Relaxed crystal structures

LiTi2Co (Fm-3m), relaxed in r2SCAN:
{"group": "Fm-3m", "cell": {"a": 6.001}, "sites": [["Co", "4a", 0, 0, 0], ["Li", "4b", 0.5, 0.5, 0.5], ["Ti", "8c", 0.25, 0.25, 0.25]]}

LiZrCoH5 (Imm2), relaxed in r2SCAN:
{"group": "Imm2", "cell": {"a": 4.403, "b": 4.466, "c": 6.303}, "sites": [["Co", "2a", 0, 0, 0], ["Zr", "2b", 0, 0.5, 0.2449], ["Li", "2b", 0, 0.5, 0.7456], ["H", "8e", 0.2508, 0.2505, -0.0137], ["H", "2a", 0, 0, 0.2481]]}

LiTaCoH5 (Imm2), relaxed in r2SCAN:
{"group": "Imm2", "cell": {"a": 4.472, "b": 4.288, "c": 6.052}, "sites": [["Co", "2a", 0, 0, 0], ["Ta", "2b", 0, 0.5, 0.2573], ["Li", "2b", 0, 0.5, 0.7437], ["H", "8e", 0.2629, 0.2502, -0.0226], ["H", "2a", 0, 0, 0.2599]]}

LiCoH3 (Pm-3m), relaxed in PBE:
{"group": "Pm-3m", "cell": {"a": 3.203}, "sites": [["Co", "1a", 0, 0, 0], ["Li", "1b", 0.5, 0.5, 0.5], ["H", "3d", 0.5, 0, 0]]}

LiCoTe2 (P-3m1), relaxed in PBE:
{"group": "P-3m1", "cell": {"a": 3.961, "c": 6.024}, "sites": [["Co", "1a", 0, 0, 0], ["Li", "1b", 0, 0, 0.5], ["Te", "2d", "1/3", "2/3", 0.2083]]}

LiCoNbS4 (P3m1), relaxed in r2SCAN:
{"group": "P3m1", "cell": {"a": 3.35, "c": 12.006}, "sites": [["Co", "1a", 0, 0, 0], ["S", "1c", "2/3", "1/3", 0.104], ["Li", "1b", "1/3", "2/3", 0.2436], ["S", "1a", 0, 0, 0.3844], ["Nb", "1b", "1/3", "2/3", 0.5168], ["S", "1a", 0, 0, 0.6441], ["S", "1b", "1/3", "2/3", 0.9072]]}

LiCoNbSe4 (P3m1), relaxed in r2SCAN:
{"group": "P3m1", "cell": {"a": 3.481, "c": 12.789}, "sites": [["Co", "1a", 0, 0, 0], ["Se", "1c", "2/3", "1/3", 0.1033], ["Li", "1b", "1/3", "2/3", 0.2482], ["Se", "1a", 0, 0, 0.3838], ["Nb", "1b", "1/3", "2/3", 0.5158], ["Se", "1a", 0, 0, 0.6438], ["Se", "1b", "1/3", "2/3", 0.9008]]}

LiCoNbSe4 (R3m), relaxed in r2SCAN:
{"group": "R3m", "cell": {"a": 3.491, "c": 37.85}, "sites": [["Co", "3a", 0, 0, 0], ["Se", "3a", 0, 0, 0.701], ["Li", "3a", 0, 0, 0.0808], ["Se", "3a", 0, 0, 0.4615], ["Nb", "3a", 0, 0, 0.1726], ["Se", "3a", 0, 0, 0.5491], ["Se", "3a", 0, 0, 0.3]]}

LiCoNbSe4 (R3m), relaxed in PBEsol:
{"group": "R3m", "cell": {"a": 3.455, "c": 36.509}, "sites": [["Co", "3a", 0, 0, 0], ["Se", "3a", 0, 0, 0.7014], ["Li", "3a", 0, 0, 0.0837], ["Se", "3a", 0, 0, 0.4643], ["Nb", "3a", 0, 0, 0.1767], ["Se", "3a", 0, 0, 0.5551], ["Se", "3a", 0, 0, 0.2997]]}

LiCo2Se4 (P-3m1), relaxed in PBE:
{"group": "P-3m1", "cell": {"a": 3.595, "c": 10.824}, "sites": [["Li", "1a", 0, 0, 0], ["Co", "2c", 0, 0, 0.2655], ["Se", "2d", "1/3", "2/3", 0.1555], ["Se", "2d", "1/3", "2/3", 0.6233]]}

LiCoTaSe4 (R3m), relaxed in PBEsol:
{"group": "R3m", "cell": {"a": 3.447, "c": 36.794}, "sites": [["Co", "3a", 0, 0, 0], ["Se", "3a", 0, 0, 0.7013], ["Li", "3a", 0, 0, 0.0828], ["Se", "3a", 0, 0, 0.4639], ["Ta", "3a", 0, 0, 0.1761], ["Se", "3a", 0, 0, 0.554], ["Se", "3a", 0, 0, 0.2998]]}

LiCoTaSe4 (R3m), relaxed in r2SCAN:
{"group": "R3m", "cell": {"a": 3.48, "c": 38.165}, "sites": [["Co", "3a", 0, 0, 0], ["Se", "3a", 0, 0, 0.7008], ["Li", "3a", 0, 0, 0.0797], ["Se", "3a", 0, 0, 0.461], ["Ta", "3a", 0, 0, 0.1717], ["Se", "3a", 0, 0, 0.5477], ["Se", "3a", 0, 0, 0.3]]}
